Relaxed surfaces of SrCaRh4 (P-3m1)

Miller indices refer to the conventional cell with roughly a = 5.3 Å, c = 8.8 Å. A slab's termination, or an adsorbate's site, needn't be the most stable one. Unless it was free, the lattice is the bulk crystal's, which may come from another functional.

A (0001) slab with CaRh3Sr beyond the crystal's formula (Ca4Rh15Sr4), relaxed in r2SCAN:
23
Lattice="5.3462 0 0 -2.6731 4.6299 0 0 0 31.8772" pbc="T T F"
Sr 0 3.087 7.647
Rh 1.357 0.783 9.416
Rh 3.989 0.783 9.416
Rh 2.673 3.063 9.416
Ca 0 3.087 10.943
Rh 0 0 11.517
Ca 2.673 1.543 12.068
Rh 0 1.56 13.678
Rh -1.322 3.85 13.678
Rh 1.322 3.85 13.678
Sr 2.673 1.543 15.323
Rh 0 0 15.939
Sr 0 3.087 16.555
Rh 1.351 0.78 18.199
Rh 3.995 0.78 18.199
Rh 2.673 3.07 18.199
Ca 0 3.087 19.809
Rh 0 0 20.36
Ca 2.673 1.543 20.934
Rh 0 1.567 22.462
Rh -1.316 3.847 22.462
Rh 1.316 3.847 22.462
Sr 2.673 1.543 24.231

A (0001) slab with Rh7Sr4 beyond the crystal's formula (Ca2Rh15Sr6), relaxed in r2SCAN:
23
Lattice="5.3462 0 0 -2.6731 4.6299 0 0 0 31.9127" pbc="T T F"
Sr 2.673 1.543 7.576
Rh 0 1.559 9.324
Rh -1.323 3.85 9.324
Rh 1.323 3.85 9.324
Sr 2.673 1.543 10.942
Rh 0 0 11.526
Sr 0 3.087 12.119
Rh 1.35 0.78 13.814
Rh 3.996 0.78 13.814
Rh 2.673 3.071 13.814
Ca 0 3.087 15.362
Rh 0 0 15.956
Ca 2.673 1.543 16.551
Rh 0 1.559 18.099
Rh -1.323 3.85 18.099
Rh 1.323 3.85 18.099
Sr 2.673 1.543 19.793
Rh 0 0 20.386
Sr 0 3.087 20.971
Rh 1.35 0.78 22.588
Rh 3.996 0.78 22.588
Rh 2.673 3.071 22.588
Sr 0 3.087 24.337

A (0001) slab with CaRh2Sr5 beyond the crystal's formula (Ca8Rh30Sr12), relaxed in r2SCAN:
50
Lattice="5.3462 0 0 0 9.2599 0 0 0 34.3165" pbc="T T F"
Sr 2.673 7.222 7.539
Sr 0 0.326 8.031
Sr 2.673 2.454 8.796
Sr 0 5.599 8.986
Rh 2.673 6.136 10.528
Rh 1.373 8.415 10.468
Rh 3.973 8.415 10.468
Rh 0 1.59 10.596
Rh 1.291 3.828 10.859
Rh 4.056 3.828 10.859
Ca 2.673 1.465 12.07
Ca 0 6.206 12.19
Rh 0 9.204 12.622
Rh 2.673 4.673 12.833
Ca 2.673 7.709 13.248
Ca 0 3.057 13.383
Rh 1.354 0.767 14.828
Rh 3.992 0.767 14.828
Rh 2.673 3.069 14.904
Rh 0 7.7 14.87
Rh 1.314 5.42 14.958
Rh 4.032 5.42 14.958
Sr 2.673 7.724 16.52
Sr 0 3.078 16.579
Rh 0 0.003 17.103
Rh 2.673 4.627 17.213
Sr 2.673 1.552 17.738
Sr 0 6.165 17.797
Rh 0 1.561 19.412
Rh 2.673 6.19 19.446
Rh 1.359 8.47 19.358
Rh 3.987 8.47 19.358
Rh 1.319 3.863 19.489
Rh 4.027 3.863 19.489
Ca 2.673 1.573 20.934
Ca 0 6.18 21.068
Rh 0 9.217 21.484
Rh 2.673 4.686 21.694
Ca 2.673 7.684 22.126
Ca 0 3.165 22.247
Rh 1.382 0.802 23.457
Rh 3.964 0.802 23.457
Rh 2.673 3.04 23.721
Rh 1.3 5.475 23.848
Rh 4.046 5.475 23.848
Rh 0 7.754 23.788
Sr 2.673 8.29 25.331
Sr 0 2.176 25.521
Sr 2.673 4.304 26.286
Sr 0 6.667 26.777
